Relaxed structures: ZnPS3 on MgPSe3

In the stack, the two sheets are strained by up to about 3% to share a cell.

The stack (Mg14P32S54Se42Zn18), relaxed in r2SCAN+rVV10:
160
Lattice="17.3724 0 0 -8.6862 15.0449 0 0 0 24.1689" pbc="T T F"
Se 11.65 0.003 7.025
Se 15.269 0.655 7.019
Se 1.618 1.493 7.019
Se 5.446 2.154 7.024
Se 9.067 2.802 7.021
Se 12.783 3.64 7.024
Se -0.759 4.301 7.022
Se 2.863 4.953 7.025
Se 6.58 5.792 7.02
Se 10.412 6.451 7.021
Se -3.341 7.104 7.024
Se 0.376 7.941 7.022
Se 4.205 8.6 7.025
Se 7.828 9.251 7.023
Se 11.544 10.088 7.024
Se -1.998 10.749 7.022
Se 1.62 11.401 7.021
Se 5.339 12.235 7.021
Se 9.17 12.897 7.019
Se -4.58 13.55 7.022
Se -0.864 14.387 7.025
P 7.443 1.433 7.611
P 1.239 3.583 7.61
P 12.41 5.731 7.611
P 6.205 7.882 7.611
P 0 10.03 7.611
P -6.204 12.18 7.608
P 4.962 14.326 7.609
Mg -0.002 0.001 8.739
Mg 3.718 0.716 8.675
Mg 14.891 2.862 8.675
Mg 8.687 5.017 8.656
Mg 2.473 7.165 8.677
Mg -3.719 9.319 8.677
Mg 7.449 11.464 8.675
Mg 1.244 13.606 8.678
Mg 11.163 2.152 8.772
Mg 4.97 4.304 8.771
Mg -1.236 6.448 8.767
Mg 9.925 8.593 8.771
Mg 3.719 10.755 8.763
Mg -2.482 12.892 8.768
P 7.444 1.436 9.82
P 1.238 3.581 9.82
P 12.409 5.731 9.822
P 6.208 7.88 9.822
P 0 10.03 9.822
P -6.205 12.182 9.817
P 4.965 14.324 9.818
Se 5.823 0.063 10.415
Se 9.44 0.716 10.408
Se 13.276 1.367 10.407
Se -0.384 2.207 10.41
Se 3.233 2.862 10.413
Se 7.072 3.525 10.416
Se 10.788 4.364 10.417
Se 14.412 5.011 10.41
Se 0.86 5.677 10.398
Se 4.585 6.505 10.398
Se 8.204 7.158 10.418
Se 12.031 7.819 10.41
Se -1.618 8.655 10.414
Se 2.003 9.319 10.406
Se 5.829 9.972 10.413
Se 9.542 10.816 10.404
Se -4.204 11.453 10.397
Se -0.382 12.118 10.417
Se 3.335 12.954 10.405
Se 6.963 13.607 10.408
Se -6.576 14.276 10.402
S 4.159 0.172 13.943
S 15.743 0.178 13.944
S 1.29 1.852 13.941
S 7.077 1.852 13.938
S -1.613 3.504 13.938
S 9.963 3.497 13.948
S 7.056 5.189 13.943
S 12.842 5.19 13.947
S -1.611 6.869 13.937
S 9.973 6.867 13.937
S -4.499 8.525 13.949
S 7.074 8.517 13.941
S -1.629 10.207 13.946
S 4.158 10.203 13.944
S 1.291 11.882 13.941
S 7.075 11.882 13.938
S -1.611 13.532 13.939
S 9.957 0.165 13.953
S 12.861 1.864 13.961
S 4.188 3.508 13.95
S 1.268 5.179 13.958
S 4.174 6.876 13.962
S 1.276 8.512 13.952
S 9.954 10.194 13.958
S -4.511 11.892 13.963
S -7.41 13.527 13.952
S 4.19 13.541 13.952
P 0.313 0.173 14.464
P 6.104 0.171 14.46
P 11.897 0.174 14.474
P -2.583 5.188 14.461
P 3.21 5.186 14.475
P 8.999 5.187 14.462
P -5.476 10.202 14.475
P 0.314 10.203 14.466
P 6.103 10.201 14.461
Zn 3.204 1.841 15.572
Zn 8.995 1.843 15.573
Zn 14.787 1.842 15.573
Zn 0.31 3.513 15.573
Zn 6.1 3.515 15.572
Zn 11.89 3.513 15.574
Zn 0.309 6.858 15.574
Zn 6.101 6.856 15.573
Zn 11.89 6.856 15.572
Zn -2.586 8.529 15.573
Zn 3.204 8.528 15.575
Zn 8.996 8.528 15.573
Zn -2.585 11.872 15.574
Zn 3.204 11.87 15.572
Zn 8.995 11.873 15.573
Zn -5.482 13.543 15.574
Zn 0.309 13.543 15.573
Zn 6.1 13.544 15.573
P 0.313 0.172 16.662
P 6.104 0.171 16.659
P 11.897 0.171 16.668
P -2.583 5.187 16.66
P 3.21 5.186 16.669
P 8.999 5.186 16.661
P -5.476 10.201 16.669
P 0.314 10.202 16.663
P 6.103 10.201 16.66
S 2.254 0.173 17.19
S 8.045 0.174 17.188
S 13.837 0.174 17.194
S -0.655 1.853 17.189
S 5.136 1.852 17.189
S 10.924 1.851 17.194
S 2.241 3.503 17.192
S 8.029 3.506 17.19
S 13.822 3.506 17.191
S -0.642 5.189 17.188
S 5.151 5.189 17.194
S 10.94 5.188 17.189
S -3.551 6.868 17.19
S 2.238 6.866 17.194
S 8.031 6.868 17.189
S -0.658 8.521 17.191
S 5.136 8.521 17.191
S 10.927 8.518 17.192
S -3.535 10.204 17.194
S 2.254 10.202 17.191
S 8.044 10.204 17.188
S -6.448 11.881 17.194
S -0.655 11.883 17.19
S 5.135 11.882 17.189
S -3.55 13.536 17.191
S 2.241 13.534 17.191
S 8.028 13.536 17.19
